Relaxed point defects in Si4Sn3Ge19 (R3)

Each is one defect in a periodic cell, named by the atoms that it adds and removes. Nearby atoms may have rearranged, and its site needn't be the most stable one. Unless it was free, the lattice is the bulk crystal's, which may come from another functional.

One Si vacancy (Ge38Si7Sn6, charge -3, atomic moments summing to 0.6 μB), loosely relaxed in r2SCAN+rVV10:
51
Lattice="7.2841 4.2055 -6.5989 -7.2841 4.2055 -6.5989 0 8.4109 6.5989" pbc="T T T"
Ge -0.012 8.361 -10.74
Ge -2.32 7.854 -9.898
Ge 0.541 10.625 -9.886
Ge 1.654 6.775 -9.77
Ge -5.19 4.982 -7.404
Ge -2.241 7.744 -7.412
Ge 0.547 10.658 -7.403
Ge -0.393 14.571 -7.389
Ge 5.198 5.399 -7.315
Ge 1.973 6.502 -7.252
Si -4.495 7.165 -6.655
Si 1.167 12.874 -6.657
Si 7.226 4.211 -6.593
Ge -0.428 6.236 -6.581
Ge 2.157 8.991 -6.563
Ge -1.704 9.985 -6.558
Ge 3.314 5.015 -4.668
Ge -4.587 7.192 -4.239
Ge 1.283 12.982 -4.242
Ge -0.357 6.188 -4.103
Ge 2.165 9.225 -4.086
Ge -1.718 9.866 -4.09
Ge -3.385 3.101 -3.999
Ge 6.212 8.089 -4.043
Ge -2.871 14.006 -4.043
Si 1.269 4.534 -3.376
Sn 3.806 7.295 -3.362
Si -3.965 9.334 -3.358
Sn -2.773 5.54 -3.306
Si 0.035 8.419 -3.261
Si 2.84 11.411 -3.276
Sn -1.072 12.276 -3.297
Ge 1.182 4.527 -0.955
Ge -3.955 9.247 -0.941
Ge 3.867 7.369 -0.751
Ge 0.048 8.486 -0.828
Ge 2.9 11.93 -0.841
Ge -2.896 5.535 -0.706
Ge -1.011 12.372 -0.691
Sn -1.177 3.664 -0.052
Sn 4.41 9.862 -0.061
Ge 1.63 6.773 0.031
Ge -2.201 7.769 0.014
Ge 0.713 10.785 0.001
Sn -3.416 11.633 0.003
Ge 1.704 6.807 2.507
Ge -2.225 7.759 2.478
Ge 0.536 10.742 2.483
Ge -0.524 6.147 3.336
Ge 2.184 9.11 3.326
Ge -1.647 9.956 3.422

One interstitial Sn atom (Ge38Si8Sn7, charge +2), relaxed in r2SCAN+rVV10:
53
Lattice="7.2841 4.2055 -6.5989 -7.2841 4.2055 -6.5989 0 8.4109 6.5989" pbc="T T T"
Ge -0.05 8.378 -10.703
Ge -2.284 7.748 -9.905
Ge 1.522 6.721 -9.825
Ge 0.53 10.594 -9.83
Ge -2.263 7.761 -7.456
Ge -5.22 4.957 -7.438
Ge 1.792 6.768 -7.38
Ge 0.498 10.629 -7.368
Ge -0.376 14.537 -7.384
Ge 5.569 5.569 -7.337
Si -4.556 7.188 -6.689
Si 3.322 5.074 -6.622
Ge -0.456 6.172 -6.568
Si 1.124 12.826 -6.622
Ge 2.119 9.04 -6.48
Ge -1.711 9.935 -6.522
Si 0.003 16.734 -6.52
Ge -2.854 5.421 -5.757
Ge 3.283 5.038 -4.225
Ge -4.653 7.216 -4.227
Ge 1.254 12.918 -4.225
Ge -0.384 6.202 -4.053
Ge -1.74 9.798 -4.079
Sn -3.367 3.082 -3.976
Ge 6.256 8.079 -3.975
Ge 2.113 9.171 -4.039
Ge -2.873 13.943 -4.023
Si -3.983 9.329 -3.371
Si 1.134 4.471 -3.346
Sn 3.855 7.387 -3.283
Si 2.798 11.34 -3.309
Sn -1.085 12.207 -3.349
Si 0.004 8.404 -3.21
Sn -2.792 5.685 -3.016
Ge -4.003 8.999 -0.996
Ge 1.171 4.608 -0.944
Ge 2.691 11.373 -0.911
Ge -0.005 8.37 -0.792
Ge -0.996 12.259 -0.765
Ge 3.892 7.311 -0.701
Ge -2.91 5.506 -0.458
Sn -3.475 11.388 -0.209
Sn -1.077 3.749 0.047
Sn 4.496 9.726 -0.002
Ge 1.66 6.777 0.064
Ge -2.209 7.738 0.126
Ge 0.566 10.595 0.066
Ge 1.695 6.787 2.526
Ge 0.56 10.659 2.527
Ge -2.235 7.684 2.576
Ge 2.207 9.059 3.317
Ge -0.498 6.118 3.371
Ge -1.559 9.838 3.432

One interstitial Sn atom (Ge38Si8Sn7, charge -2), loosely relaxed in r2SCAN+rVV10:
53
Lattice="7.2841 4.2055 -6.5989 -7.2841 4.2055 -6.5989 0 8.4109 6.5989" pbc="T T T"
Ge 0.502 10.843 -9.882
Ge 0.938 6.786 -9.734
Ge -1.549 7.165 -9.534
Ge -5.053 4.99 -7.512
Ge 5.558 5.659 -7.504
Ge 1.639 6.866 -7.389
Ge 0.503 10.751 -7.416
Ge -0.352 14.659 -7.423
Ge -2.244 7.673 -7.282
Si -7.186 4.268 -6.66
Si 3.256 5.245 -6.696
Si 1.17 12.952 -6.658
Si -4.511 7.181 -6.644
Ge 2.155 9.143 -6.582
Ge -1.709 9.968 -6.599
Ge -0.494 6.168 -6.394
Ge -5.823 4.577 -4.53
Sn 5.814 5.007 -4.475
Ge 3.161 5.076 -4.268
Ge -4.596 7.304 -4.233
Ge 1.25 13.031 -4.249
Ge 6.128 8.262 -4.052
Ge 2.017 9.317 -4.129
Ge -1.756 9.795 -4.142
Ge -2.807 13.902 -4.07
Ge -0.479 6.145 -3.97
Ge -3.599 2.928 -3.9
Sn -2.926 5.456 -3.395
Sn 3.697 7.487 -3.376
Si -3.987 9.419 -3.359
Si 2.8 11.45 -3.378
Sn -1.05 12.139 -3.359
Si 1.064 4.504 -3.341
Si -0.04 8.399 -3.265
Ge -3.952 9.307 -0.956
Ge 2.707 11.495 -0.971
Ge 1.242 4.573 -0.95
Ge -2.917 5.591 -0.805
Ge 3.893 7.397 -0.77
Ge 0.003 8.451 -0.843
Ge -1.005 12.369 -0.744
Sn -1.114 3.873 -0.065
Sn 4.518 9.831 -0.052
Ge 1.66 6.805 0.001
Ge -2.248 7.776 -0.024
Ge 0.592 10.698 -0.003
Sn -3.357 11.642 0.081
Ge -2.234 7.772 2.449
Ge 1.707 6.853 2.464
Ge 0.595 10.698 2.455
Ge 2.262 9.129 3.246
Ge -1.612 9.98 3.219
Ge -0.514 6.26 3.324

One interstitial Sn atom (Ge38Si8Sn7, charge -4), loosely relaxed in r2SCAN+rVV10:
53
Lattice="7.2841 4.2055 -6.5989 -7.2841 4.2055 -6.5989 0 8.4109 6.5989" pbc="T T T"
Ge -0.009 8.404 -10.794
Ge 0.615 10.575 -9.957
Ge 1.539 6.732 -9.909
Ge -2.258 7.991 -9.925
Ge 5.501 5.649 -7.467
Ge -2.305 7.809 -7.476
Ge 0.491 10.703 -7.456
Ge -5.207 5.022 -7.425
Ge 1.649 6.84 -7.447
Ge -0.381 14.539 -7.369
Si 3.253 5.162 -6.696
Si -4.521 7.201 -6.682
Ge -0.591 6.194 -6.634
Ge 2.16 9.117 -6.597
Ge -1.696 9.972 -6.541
Si 1.098 12.855 -6.501
Ge 3.285 5.195 -4.284
Ge -4.532 7.199 -4.273
Ge -4.017 11.339 -4.275
Ge -0.369 6.206 -4.176
Ge 2.137 9.24 -4.138
Ge -1.864 9.518 -4.126
Ge 0.96 12.89 -4.121
Ge -3.495 3.141 -4.037
Ge 6.357 8.11 -4.037
Ge -2.851 14.208 -4.004
Si 1.131 4.505 -3.451
Sn -2.774 5.547 -3.359
Si 0.046 8.422 -3.406
Si 2.627 11.444 -3.373
Sn 3.933 7.554 -3.283
Sn -1.434 12.08 -3.345
Si -4.338 9.276 -3.172
Ge -6.777 9.717 -2.94
Ge 1.189 4.535 -1.053
Ge -0.074 8.417 -1.018
Ge 2.604 11.435 -0.976
Ge -2.9 5.6 -0.765
Ge -4.03 9.165 -0.829
Ge -1.125 12.331 -0.774
Ge 3.851 7.368 -0.641
Ge 1.54 6.77 -0.092
Ge 0.472 10.647 -0.058
Sn -1.117 3.838 -0.04
Sn 4.443 9.845 -0.015
Sn -3.509 11.603 -0.041
Si 7.241 12.603 -0.021
Ge -2.272 7.788 0.084
Sn 0.326 7.527 2.127
Ge 0.447 10.73 2.438
Ge -2.335 7.6 2.581
Ge 2.211 9.218 3.325
Ge -1.816 9.926 3.255

One interstitial Sn atom (Ge38Si8Sn7, charge +1, atomic moments summing to 0.4 μB), loosely relaxed in r2SCAN+rVV10:
53
Lattice="7.2841 4.2055 -6.5989 -7.2841 4.2055 -6.5989 0 8.4109 6.5989" pbc="T T T"
Ge -0.032 8.353 -10.681
Ge -2.278 7.744 -9.881
Ge 1.556 6.712 -9.81
Ge 0.519 10.581 -9.825
Ge -5.22 4.977 -7.398
Ge 1.778 6.743 -7.356
Ge -2.317 7.753 -7.429
Ge 0.49 10.614 -7.359
Ge -0.357 14.532 -7.367
Ge 5.605 5.548 -7.35
Si -4.651 7.248 -6.719
Si 3.353 5.084 -6.631
Ge -0.497 6.192 -6.553
Si 1.137 12.806 -6.621
Ge 2.124 9.031 -6.486
Ge -1.729 9.926 -6.512
Si 0.024 16.73 -6.495
Ge -3.005 5.464 -5.784
Ge -4.681 7.193 -4.252
Ge 3.304 5.033 -4.231
Ge 1.261 12.913 -4.222
Ge -0.387 6.216 -4.056
Ge -1.737 9.793 -4.065
Sn -3.365 3.071 -4.04
Ge 6.259 8.071 -3.988
Ge 2.116 9.175 -4.044
Ge -2.876 13.937 -4.001
Si 1.145 4.499 -3.369
Si -3.978 9.287 -3.376
Sn 3.855 7.39 -3.282
Si 2.814 11.338 -3.309
Sn -1.075 12.205 -3.332
Si 0.018 8.407 -3.197
Sn -2.779 5.659 -3.048
Ge 1.153 4.693 -0.974
Ge -3.996 8.922 -1.009
Ge 2.71 11.38 -0.907
Ge -0.004 8.415 -0.775
Ge 3.896 7.322 -0.693
Ge -0.998 12.287 -0.747
Ge -2.908 5.485 -0.488
Sn -3.459 11.35 -0.281
Sn -1.061 3.737 0.024
Sn 4.509 9.734 0.015
Ge 1.658 6.823 0.08
Ge -2.198 7.711 0.116
Ge 0.574 10.643 0.074
Ge 1.715 6.78 2.547
Ge 0.571 10.681 2.533
Ge -2.214 7.671 2.571
Ge -0.485 6.106 3.379
Ge 2.196 9.063 3.35
Ge -1.553 9.839 3.414

One interstitial Sn atom (Ge38Si8Sn7, charge -1, atomic moments summing to 0.5 μB), loosely relaxed in r2SCAN+rVV10:
53
Lattice="7.2841 4.2055 -6.5989 -7.2841 4.2055 -6.5989 0 8.4109 6.5989" pbc="T T T"
Ge 0.418 10.83 -9.856
Ge 0.896 6.767 -9.732
Ge -1.574 7.061 -9.454
Ge 5.554 5.693 -7.566
Ge -5.133 4.988 -7.478
Ge 1.621 6.883 -7.412
Ge 0.476 10.754 -7.399
Ge -0.388 14.654 -7.421
Ge -2.241 7.644 -7.22
Si 3.266 5.276 -6.808
Si 1.148 12.958 -6.656
Si -4.523 7.154 -6.613
Ge 2.153 9.154 -6.601
Ge -1.721 9.953 -6.583
Ge -0.474 6.139 -6.375
Ge -5.782 4.528 -4.528
Sn 5.831 4.881 -4.37
Ge 3.221 5.316 -4.417
Ge 1.211 13.027 -4.252
Ge -4.632 7.236 -4.209
Ge 2.01 9.363 -4.151
Ge 6.164 8.315 -4.081
Ge -1.773 9.733 -4.13
Ge -0.353 6.109 -3.96
Ge -2.845 13.854 -4.048
Ge -3.59 2.986 -3.911
Sn -2.833 5.472 -3.381
Sn 3.749 7.624 -3.364
Si 2.798 11.488 -3.389
Sn -1.072 12.088 -3.354
Si 1.252 4.481 -3.348
Si -0.009 8.384 -3.27
Si -4.016 9.367 -3.345
Ge 2.702 11.496 -0.984
Ge 1.288 4.574 -0.948
Ge -3.969 9.298 -0.946
Ge -2.911 5.599 -0.796
Ge 3.894 7.391 -0.763
Ge 0.007 8.448 -0.849
Ge -1.026 12.362 -0.745
Sn -1.097 3.88 -0.087
Si -0.014 0.061 -0.036
Ge 1.662 6.808 -0.001
Ge -2.245 7.786 -0.028
Sn 4.494 9.825 -0.032
Ge 0.586 10.699 -0.023
Sn -3.391 11.646 0.062
Ge -2.23 7.807 2.438
Ge 0.634 10.717 2.431
Ge 1.71 6.829 2.464
Ge -1.607 10.032 3.18
Ge -0.515 6.296 3.322
Ge 2.222 9.093 3.273

One interstitial Sn atom (Ge38Si8Sn7, charge -3, atomic moments summing to 0.5 μB), loosely relaxed in r2SCAN+rVV10:
53
Lattice="7.2841 4.2055 -6.5989 -7.2841 4.2055 -6.5989 0 8.4109 6.5989" pbc="T T T"
Ge 0.498 10.785 -9.901
Ge 0.908 6.764 -9.721
Ge -1.551 7.121 -9.478
Ge -5.117 5.008 -7.495
Ge 5.576 5.65 -7.512
Ge 1.652 6.871 -7.399
Ge 0.502 10.757 -7.431
Ge -0.35 14.681 -7.422
Ge -2.239 7.644 -7.24
Si 3.264 5.253 -6.728
Si 1.167 12.959 -6.667
Si -7.228 4.265 -6.558
Si -4.518 7.187 -6.632
Ge 2.153 9.153 -6.587
Ge -1.706 9.963 -6.614
Ge -0.468 6.152 -6.369
Ge -5.814 4.514 -4.49
Sn 5.76 4.96 -4.386
Ge 3.126 5.064 -4.327
Ge 1.295 13.034 -4.256
Ge -4.62 7.347 -4.22
Ge -1.741 9.802 -4.153
Ge 6.169 8.261 -4.053
Ge 2.04 9.296 -4.128
Ge -2.799 13.89 -4.068
Ge -3.589 2.909 -3.912
Ge -0.507 6.14 -3.946
Sn -2.978 5.461 -3.413
Sn 3.736 7.455 -3.402
Si -3.974 9.452 -3.371
Si 2.816 11.435 -3.387
Sn -1.015 12.139 -3.375
Si 1.054 4.511 -3.343
Si -0.034 8.396 -3.272
Ge 1.244 4.58 -0.952
Ge -3.958 9.332 -0.968
Ge 2.712 11.496 -0.984
Ge 0 8.458 -0.852
Ge -2.921 5.598 -0.816
Ge 3.902 7.396 -0.79
Ge -1.009 12.372 -0.752
Sn -1.12 3.873 -0.069
Sn 4.525 9.834 -0.056
Ge 1.666 6.819 -0.008
Ge -2.257 7.791 -0.031
Ge 0.594 10.705 -0.016
Sn -3.382 11.674 0.071
Ge -2.22 7.788 2.448
Ge 0.597 10.709 2.441
Ge 1.717 6.882 2.461
Ge -1.598 10.005 3.213
Ge -0.505 6.269 3.315
Ge 2.264 9.155 3.259

One interstitial Ge atom (Ge39Si8Sn6, charge -2), loosely relaxed in r2SCAN+rVV10:
53
Lattice="7.2841 4.2055 -6.5989 -7.2841 4.2055 -6.5989 0 8.4109 6.5989" pbc="T T T"
Si 0.003 8.453 -13.12
Ge 1.797 6.72 -9.782
Ge -2.24 7.776 -9.8
Ge 0.599 10.828 -9.818
Ge 5.55 5.641 -7.539
Ge -5.21 5.052 -7.443
Ge -2.244 7.775 -7.356
Ge 0.544 10.761 -7.362
Ge -0.345 14.66 -7.423
Ge 1.772 6.817 -7.343
Si -4.517 7.228 -6.674
Si 3.356 5.145 -6.643
Ge -0.489 6.229 -6.564
Ge 2.188 9.123 -6.556
Si 1.214 12.949 -6.598
Ge -1.678 10.014 -6.54
Ge 6.367 5.371 -4.59
Ge -0.217 15.309 -4.43
Ge -4.591 7.326 -4.264
Ge 3.272 5.016 -4.214
Ge 1.473 12.881 -4.197
Ge -3.408 3.238 -4.126
Ge -0.431 6.252 -4.11
Ge 2.146 9.157 -4.101
Ge -1.704 9.967 -4.085
Ge 6.251 8.295 -3.994
Ge -2.966 13.982 -3.946
Si 1.061 4.543 -3.378
Si -3.951 9.454 -3.383
Sn -0.971 12.387 -3.352
Sn -2.834 5.639 -3.347
Sn 3.888 7.402 -3.333
Si -0.003 8.461 -3.28
Si 2.923 11.245 -3.334
Ge 1.194 4.609 -0.968
Ge -3.96 9.304 -0.982
Ge 0.007 8.469 -0.856
Ge 2.738 11.424 -0.933
Ge -1.008 12.393 -0.757
Ge -2.882 5.591 -0.748
Ge 3.912 7.399 -0.734
Sn -3.432 11.712 -0.119
Sn -1.11 3.816 0
Ge 1.663 6.829 -0.015
Ge -2.242 7.81 -0.027
Ge 0.57 10.712 -0.001
Sn 4.534 9.802 0.051
Ge 1.688 6.837 2.446
Ge -2.215 7.797 2.432
Ge 0.446 10.746 2.462
Ge -1.773 10.054 3.225
Ge -0.504 6.312 3.313
Ge 2.056 9.126 3.29

One interstitial Ge atom (Ge39Si8Sn6, charge -4), loosely relaxed in r2SCAN+rVV10:
53
Lattice="7.2841 4.2055 -6.5989 -7.2841 4.2055 -6.5989 0 8.4109 6.5989" pbc="T T T"
Ge -0.037 8.385 -10.79
Ge 0.574 10.566 -9.95
Ge 1.564 6.75 -9.907
Ge -2.279 7.899 -9.929
Ge -5.225 4.999 -7.467
Ge 5.509 5.641 -7.468
Ge -2.3 7.79 -7.469
Ge 0.478 10.696 -7.45
Ge 1.658 6.828 -7.441
Ge -0.368 14.531 -7.384
Si 3.263 5.15 -6.695
Si -4.523 7.169 -6.69
Ge -0.584 6.19 -6.622
Ge 2.154 9.114 -6.601
Ge -1.717 9.974 -6.547
Si 1.114 12.849 -6.521
Ge -4.11 11.289 -4.375
Ge 3.309 5.178 -4.283
Ge -4.566 7.146 -4.274
Ge -0.378 6.251 -4.158
Ge -3.469 3.142 -4.051
Ge 6.385 8.154 -4.052
Ge 2.129 9.239 -4.145
Ge -1.849 9.587 -4.095
Ge 1.031 12.905 -4.136
Ge -2.975 14.132 -4.035
Si 1.149 4.592 -3.391
Sn 3.96 7.564 -3.359
Si 2.685 11.432 -3.37
Sn -1.378 12.139 -3.385
Sn -2.773 5.541 -3.349
Si 0.056 8.451 -3.338
Si -4.332 9.244 -3.22
Ge 1.211 4.596 -0.969
Ge 2.625 11.424 -0.971
Ge -0.025 8.404 -0.915
Ge -4.021 9.166 -0.871
Ge -2.897 5.597 -0.757
Ge 3.822 7.342 -0.755
Ge -1.116 12.332 -0.795
Sn 4.457 9.792 -0.057
Sn -3.504 11.607 -0.062
Sn -1.108 3.83 -0.045
Ge 0.481 10.677 -0.018
Si 7.239 12.588 -0.014
Ge 1.564 6.788 0.142
Ge -2.268 7.791 0.072
Ge 0.232 7.541 2.225
Ge -2.277 7.609 2.549
Ge 0.447 10.832 2.478
Ge 2.043 9.117 3.266
Ge -1.785 9.934 3.255
Ge 0.521 5.611 3.598

One interstitial Ge atom (Ge39Si8Sn6, charge +1, atomic moments summing to 0.5 μB), loosely relaxed in r2SCAN+rVV10:
53
Lattice="7.2841 4.2055 -6.5989 -7.2841 4.2055 -6.5989 0 8.4109 6.5989" pbc="T T T"
Ge -0.147 8.331 -10.682
Ge 1.667 6.756 -9.831
Ge -2.393 7.726 -9.835
Ge 0.497 10.675 -9.824
Ge -5.159 4.979 -7.477
Ge 5.561 5.612 -7.391
Ge 1.714 6.809 -7.373
Ge -2.27 7.732 -7.385
Ge 0.511 10.688 -7.361
Ge -0.376 14.582 -7.416
Si 3.312 5.125 -6.666
Si -4.519 7.188 -6.66
Ge -0.518 6.179 -6.578
Si 1.15 12.897 -6.641
Si -0.006 16.785 -6.556
Ge 2.156 9.079 -6.539
Ge -1.706 9.951 -6.549
Ge -5.018 4.926 -4.718
Ge 3.28 5.055 -4.262
Ge -4.61 7.417 -4.231
Ge 1.283 12.957 -4.248
Ge -0.361 6.203 -4.132
Ge 6.23 8.146 -4.05
Ge 2.109 9.19 -4.092
Ge -1.704 9.85 -4.093
Ge -2.869 13.928 -4.062
Ge -3.263 3.054 -3.916
Si 1.134 4.485 -3.384
Si 2.815 11.35 -3.355
Sn 3.848 7.41 -3.319
Si 0.009 8.4 -3.251
Si -3.932 9.467 -3.271
Sn -1.05 12.248 -3.316
Sn -2.736 5.601 -3.232
Ge 1.224 4.572 -0.988
Ge 2.703 11.414 -0.957
Ge -3.964 9.222 -0.886
Ge 0.007 8.401 -0.831
Ge -2.907 5.557 -0.663
Ge 3.897 7.335 -0.731
Ge -1.004 12.333 -0.732
Sn -1.086 3.818 -0.043
Ge 1.661 6.764 0.009
Ge -2.216 7.754 0.043
Sn 4.498 9.758 -0.041
Ge 0.573 10.646 0.005
Sn -3.376 11.598 0.01
Ge 1.704 6.803 2.468
Ge -2.225 7.671 2.497
Ge 0.576 10.681 2.458
Ge -0.487 6.158 3.339
Ge 2.209 9.069 3.256
Ge -1.558 9.827 3.36

One interstitial Ge atom (Ge39Si8Sn6, charge -1, atomic moments summing to 0.5 μB), loosely relaxed in r2SCAN+rVV10:
53
Lattice="7.2841 4.2055 -6.5989 -7.2841 4.2055 -6.5989 0 8.4109 6.5989" pbc="T T T"
Ge 1.793 6.732 -9.804
Ge -2.305 7.791 -9.806
Ge 0.603 10.816 -9.816
Ge 5.536 5.68 -7.517
Ge -5.2 5.05 -7.427
Ge 1.752 6.821 -7.36
Ge -2.235 7.775 -7.359
Ge 0.544 10.75 -7.362
Ge -0.356 14.637 -7.445
Si 3.331 5.148 -6.659
Si -4.506 7.222 -6.669
Si 7.261 4.249 -6.589
Ge -0.492 6.215 -6.557
Ge 2.189 9.118 -6.559
Si 1.199 12.944 -6.61
Ge -1.678 10.01 -6.544
Ge 6.342 5.344 -4.567
Ge -0.231 15.346 -4.484
Ge -4.582 7.309 -4.259
Ge 3.257 5.057 -4.236
Ge 1.431 12.895 -4.197
Ge -3.383 3.236 -4.09
Ge -0.422 6.249 -4.105
Ge 2.146 9.169 -4.106
Ge -1.714 9.929 -4.09
Ge 6.274 8.298 -3.987
Ge -2.918 13.976 -3.989
Si 1.076 4.541 -3.368
Si -3.957 9.435 -3.372
Sn -2.823 5.639 -3.329
Sn 3.898 7.424 -3.335
Si 0.005 8.454 -3.273
Si 2.906 11.267 -3.344
Sn -0.99 12.329 -3.338
Ge 1.21 4.61 -0.962
Ge -3.96 9.302 -0.968
Ge 2.722 11.427 -0.945
Ge 0.007 8.46 -0.848
Ge -2.883 5.603 -0.737
Ge 3.909 7.383 -0.738
Ge -1.023 12.383 -0.746
Sn -3.44 11.699 -0.075
Sn -1.102 3.85 0.004
Ge 1.664 6.827 -0.004
Ge -2.238 7.816 -0.013
Sn 4.522 9.795 0.011
Ge 0.566 10.705 0.001
Ge -2.218 7.805 2.444
Ge 1.714 6.861 2.459
Ge 0.485 10.743 2.464
Ge -1.733 10.046 3.242
Ge -0.492 6.324 3.305
Ge 2.104 9.137 3.31

One interstitial Ge atom (Ge39Si8Sn6, charge -3, atomic moments summing to 0.5 μB), loosely relaxed in r2SCAN+rVV10:
53
Lattice="7.2841 4.2055 -6.5989 -7.2841 4.2055 -6.5989 0 8.4109 6.5989" pbc="T T T"
Ge -0.045 8.368 -10.786
Ge 1.568 6.752 -9.9
Ge -2.279 7.858 -9.906
Ge 0.557 10.553 -9.941
Ge -5.232 5.003 -7.463
Ge 5.503 5.649 -7.46
Ge 1.662 6.822 -7.433
Ge -2.292 7.771 -7.446
Ge 0.495 10.691 -7.444
Ge -0.373 14.543 -7.396
Si 3.266 5.144 -6.685
Si -4.524 7.169 -6.682
Ge -0.571 6.178 -6.609
Ge 2.159 9.104 -6.588
Ge -1.695 9.963 -6.537
Si 1.115 12.861 -6.54
Ge -4.132 11.332 -4.436
Ge 3.307 5.133 -4.273
Ge -4.591 7.149 -4.27
Ge 1.082 12.908 -4.154
Ge -0.386 6.24 -4.148
Ge 2.135 9.227 -4.132
Ge -1.86 9.621 -4.078
Ge -3.477 3.16 -4.043
Ge 6.364 8.134 -4.036
Ge -2.959 14.084 -4.035
Si 1.142 4.582 -3.382
Sn 3.943 7.52 -3.36
Si 2.71 11.417 -3.367
Sn -1.301 12.146 -3.381
Sn -2.785 5.557 -3.34
Si 0.049 8.438 -3.338
Si -4.349 9.263 -3.24
Ge 1.202 4.579 -0.967
Ge 2.631 11.424 -0.969
Ge -0.052 8.421 -0.917
Ge -4.029 9.191 -0.886
Ge 3.865 7.339 -0.753
Ge -1.114 12.332 -0.79
Ge -2.903 5.6 -0.749
Sn 4.46 9.793 -0.056
Sn -1.12 3.836 -0.028
Ge 1.573 6.803 0.043
Ge 0.487 10.678 -0.019
Sn -3.504 11.619 -0.049
Si 7.232 12.592 -0.011
Ge -2.285 7.804 0.069
Ge 0.268 7.55 2.19
Ge 0.412 10.839 2.468
Ge -2.258 7.624 2.556
Ge 2.033 9.175 3.268
Ge -1.805 9.95 3.262
Ge 0.495 5.61 3.577

One interstitial Si atom (Ge38Si9Sn6, charge -2), loosely relaxed in r2SCAN+rVV10:
53
Lattice="7.2841 4.2055 -6.5989 -7.2841 4.2055 -6.5989 0 8.4109 6.5989" pbc="T T T"
Ge 0.087 8.456 -10.742
Ge 1.719 6.782 -9.925
Ge -2.161 7.922 -9.863
Ge 0.526 10.743 -9.891
Ge 1.699 6.787 -7.458
Ge -0.402 14.573 -7.463
Ge 5.541 5.614 -7.44
Ge -2.267 7.75 -7.408
Ge 0.513 10.67 -7.415
Ge -5.154 5.027 -7.278
Si 3.299 5.106 -6.711
Si -4.542 7.26 -6.653
Si 1.134 12.886 -6.68
Ge -0.518 6.156 -6.62
Ge 2.208 9.056 -6.599
Si -0.017 16.794 -6.577
Ge -1.703 9.949 -6.517
Ge -5.099 7.962 -4.417
Ge 3.289 5.039 -4.303
Ge 1.186 12.984 -4.275
Ge -0.425 6.075 -4.17
Ge 2.278 9.086 -4.141
Ge -1.48 9.73 -4.101
Ge -3.307 3.229 -3.967
Ge -4.478 11.347 -4.02
Ge -2.822 14.179 -4
Ge 5.906 7.907 -3.948
Si 1.113 4.318 -3.631
Sn -2.994 5.815 -3.533
Si 0.168 8.254 -3.395
Si 2.697 11.332 -3.423
Sn -1.141 12.247 -3.377
Si -3.609 9.325 -3.147
Sn 3.667 7.228 -2.888
Ge 1.14 4.36 -1.276
Ge -0.111 8.373 -1.022
Ge 2.669 11.388 -1.018
Ge -2.893 5.522 -0.9
Ge -3.93 9.209 -0.809
Ge -1.044 12.296 -0.786
Ge 1.364 6.582 -0.343
Ge 0.534 10.549 -0.099
Sn -1.141 3.812 0.001
Ge -2.256 7.663 0.035
Sn 4.457 9.781 0.002
Sn -3.411 11.611 0.046
Ge 3.659 7.297 0.154
Si 0.971 5.866 1.87
Ge 0.497 10.52 2.362
Ge -2.363 7.716 2.487
Ge -0.835 6.003 3.317
Ge -1.712 9.912 3.305
Ge 2.29 9.288 3.483

One interstitial Si atom (Ge38Si9Sn6, charge -4), loosely relaxed in r2SCAN+rVV10:
53
Lattice="7.2841 4.2055 -6.5989 -7.2841 4.2055 -6.5989 0 8.4109 6.5989" pbc="T T T"
Ge -0.036 8.318 -10.697
Ge 1.701 6.747 -9.886
Ge -2.292 7.698 -9.855
Ge 0.545 10.583 -9.862
Ge -5.26 4.982 -7.363
Ge 1.711 6.713 -7.393
Ge -2.283 7.705 -7.38
Ge 0.576 10.602 -7.382
Ge -0.243 14.35 -7.085
Si 3.236 4.947 -6.659
Si -4.546 7.172 -6.653
Ge -0.557 6.108 -6.561
Ge -1.671 9.934 -6.551
Si 1.392 12.719 -6.554
Ge 2.22 8.999 -6.55
Si -0.043 16.697 -6.521
Ge 2.316 12.988 -4.351
Ge 3.345 5.016 -4.25
Ge -4.658 7.338 -4.247
Ge -0.434 6.161 -4.107
Ge 6.292 8.041 -4.146
Ge 2.09 9.035 -4.098
Ge -1.714 9.945 -4.092
Ge -3.474 3.517 -3.943
Ge -2.844 13.813 -3.869
Si -4.021 9.512 -3.49
Sn -0.669 12.322 -3.468
Si 1.196 4.557 -3.338
Sn 3.927 7.366 -3.301
Si -0.052 8.377 -3.326
Sn -2.845 5.864 -3.153
Si 5.015 11.438 -3.051
Si 2.724 11.035 -3.044
Ge -1.64 2.284 -2.819
Ge 5.298 13.015 -1.23
Ge -3.969 9.303 -1.133
Ge 1.147 4.567 -0.915
Ge -0.021 8.361 -0.92
Ge -1.123 12.299 -0.845
Ge 3.898 7.328 -0.69
Ge 2.415 11.214 -0.698
Ge -2.813 5.528 -0.554
Sn -1.195 3.478 -0.224
Ge -2.259 7.859 -0.147
Ge 1.61 6.798 0.04
Sn -3.49 11.651 0.023
Sn 4.472 9.749 0.128
Ge 0.267 10.571 0.15
Ge -2.456 8.982 1.976
Ge 1.575 6.905 2.524
Ge 0.495 10.782 2.585
Ge 2.113 9.157 3.37
Ge -0.364 5.853 3.645
